Relaxed structures: TiMn2S6

In TiMn2S6, one S atom in 24 (site 2 of 3) was replaced by P or Cl. All runs used one cell of 36 atoms, in which the atoms and the lattice relaxed.

TiMn2S6 (P-3m1), spin-polarized, relaxed in rVV10:
{"group": "P-3m1", "cell": {"a": 3.406, "c": 16.627}, "sites": [["Mn", "2c", 0, 0, 0.3365], ["S", "2d", "1/3", "2/3", 0.0865], ["S", "2d", "1/3", "2/3", 0.415], ["S", "2d", "1/3", "2/3", 0.7421], ["Ti", "1a", 0, 0, 0]]}

P substituting for S (site 2 of 3) in TiMn2S6 (P-3m1), 1 in 24, spin-polarized, relaxed in rVV10:
{"group": "P3m1", "cell": {"a": 6.813, "c": 16.446}, "sites": [["Mn", "1c", "2/3", "1/3", 0.3393], ["Mn", "1c", "2/3", "1/3", 0.6595], ["Mn", "3d", 0.1666, 0.3331, 0.6608], ["Mn", "3d", 0.1681, 0.3363, 0.34], ["P", "1a", 0, 0, 0.4185], ["S", "1a", 0, 0, 0.0874], ["S", "1a", 0, 0, 0.7403], ["S", "1b", "1/3", "2/3", 0.2554], ["S", "1b", "1/3", "2/3", 0.5821], ["S", "1b", "1/3", "2/3", 0.9126], ["S", "3d", 0.0001, 0.5, 0.4188], ["S", "3d", 0.0004, 0.5002, 0.0875], ["S", "3d", 0.3305, 0.1653, 0.5808], ["S", "3d", 0.3319, 0.1659, 0.2614], ["S", "3d", 0.3336, 0.1668, 0.9127], ["S", "3d", 0.5005, 0.001, 0.7395], ["Ti", "1c", "2/3", "1/3", 0.0005], ["Ti", "3d", 0.1666, 0.3332, 0]]}

P substituting for S (site 2 of 3) in TiMn2S6 (P-3m1), 1 in 24, spin-polarized, relaxed in r2SCAN+rVV10:
{"group": "P3m1", "cell": {"a": 6.771, "c": 16.575}, "sites": [["Mn", "1c", "2/3", "1/3", 0.3396], ["Mn", "1c", "2/3", "1/3", 0.6596], ["Mn", "3d", 0.1665, 0.3331, 0.6604], ["Mn", "3d", 0.1685, 0.337, 0.3396], ["P", "1a", 0, 0, 0.4178], ["S", "1a", 0, 0, 0.0857], ["S", "1a", 0, 0, 0.7386], ["S", "1b", "1/3", "2/3", 0.2563], ["S", "1b", "1/3", "2/3", 0.583], ["S", "1b", "1/3", "2/3", 0.9148], ["S", "3d", 0.0002, 0.5001, 0.0856], ["S", "3d", 0.3311, 0.1655, 0.582], ["S", "3d", 0.3316, 0.1658, 0.2629], ["S", "3d", 0.3334, 0.1667, 0.9148], ["S", "3d", 0.5, 0.0001, 0.4176], ["S", "3d", 0.5001, 0.0002, 0.7382], ["Ti", "1c", "2/3", "1/3", 0.0007], ["Ti", "3d", 0.1666, 0.3332, 0.0003]]}

Cl substituting for S (site 2 of 3) in TiMn2S6 (P-3m1), 1 in 24, spin-polarized, relaxed in rVV10:
{"group": "P3m1", "cell": {"a": 6.797, "c": 16.823}, "sites": [["Cl", "1a", 0, 0, 0.4183], ["Mn", "1c", "2/3", "1/3", 0.3339], ["Mn", "1c", "2/3", "1/3", 0.6658], ["Mn", "3d", 0.1667, 0.3335, 0.6654], ["Mn", "3d", 0.1704, 0.3408, 0.3329], ["S", "1a", 0, 0, 0.0857], ["S", "1a", 0, 0, 0.7433], ["S", "1b", "1/3", "2/3", 0.2573], ["S", "1b", "1/3", "2/3", 0.5873], ["S", "1b", "1/3", "2/3", 0.9145], ["S", "3d", 0.0001, 0.5001, 0.0861], ["S", "3d", 0.0002, 0.5001, 0.7434], ["S", "3d", 0.0019, 0.501, 0.4115], ["S", "3d", 0.3326, 0.1663, 0.2564], ["S", "3d", 0.3336, 0.1668, 0.9146], ["S", "3d", 0.3342, 0.1671, 0.5875], ["Ti", "1c", "2/3", "1/3", 0.9998], ["Ti", "3d", 0.1667, 0.3335, 0.0002]]}

Cl substituting for S (site 2 of 3) in TiMn2S6 (P-3m1), 1 in 24, spin-polarized, relaxed in r2SCAN+rVV10:
{"group": "P3m1", "cell": {"a": 6.776, "c": 16.976}, "sites": [["Cl", "1a", 0, 0, 0.4194], ["Mn", "1c", "2/3", "1/3", 0.3341], ["Mn", "1c", "2/3", "1/3", 0.6668], ["Mn", "3d", 0.1668, 0.3335, 0.6662], ["Mn", "3d", 0.1714, 0.3428, 0.3328], ["S", "1a", 0, 0, 0.0827], ["S", "1a", 0, 0, 0.7423], ["S", "1b", "1/3", "2/3", 0.2531], ["S", "1b", "1/3", "2/3", 0.5899], ["S", "1b", "1/3", "2/3", 0.9159], ["S", "3d", 0.0005, 0.5003, 0.0829], ["S", "3d", 0.0006, 0.5003, 0.7426], ["S", "3d", 0.0013, 0.5006, 0.4106], ["S", "3d", 0.333, 0.1665, 0.258], ["S", "3d", 0.3338, 0.1669, 0.9161], ["S", "3d", 0.3345, 0.1673, 0.5902], ["Ti", "1c", "2/3", "1/3", 0.9997], ["Ti", "3d", 0.1666, 0.3332, 0.9992]]}
